Relaxed structures from a DFT study of the Al-rich antiphase boundary on (1 0 0) with displacement vector 1/2[1 -1 0] in L12 Al3Lu

They can include metastable forms and reference structures, such as a clean host or a free molecule. Learned potentials proposed many of the starting structures, and made any amorphous part.

The faulted cell (Al34Lu10), relaxed in r2SCAN:
44
Lattice="4.1599 0 -0.0003 0 4.1599 0.0001 -0.0028 0.0006 45.6645" pbc="T T T"
Lu 0 0 0
Al 2.08 2.08 0
Al 2.08 0 2.082
Al 0 2.08 2.084
Lu 0 0 4.164
Al 2.08 2.08 4.175
Al 2.08 0 6.248
Al 0 2.08 6.253
Lu 0 0 8.33
Al 2.079 2.08 8.361
Al 2.079 0 10.465
Al -0.001 2.081 10.458
Al 4.159 0.001 12.367
Al 2.079 2.08 12.374
Lu 2.078 0.001 14.503
Al 4.158 2.081 14.472
Al 4.158 0.001 16.585
Al 2.078 2.081 16.579
Lu 2.078 0.001 18.669
Al 4.158 2.081 18.657
Al 2.077 2.081 20.749
Al 4.157 0.001 20.75
Lu 2.077 0.001 22.832
Al 4.157 2.081 22.832
Al 4.157 0 24.914
Al 2.077 2.08 24.916
Lu 2.077 0 26.996
Al 4.157 2.08 27.008
Al 4.156 0 29.08
Al 2.076 2.08 29.085
Lu 2.076 0.001 31.161
Al 4.156 2.081 31.193
Al 4.156 0.001 33.297
Al 2.076 2.081 33.29
Al 2.075 0.001 35.2
Al 4.155 2.08 35.206
Lu 4.155 0.001 37.335
Al 2.075 2.081 37.304
Al 2.074 0.001 39.417
Al 4.154 2.081 39.411
Lu 4.154 0.002 41.501
Al 2.074 2.081 41.489
Al 2.074 0.001 43.583
Al 4.154 2.081 43.581
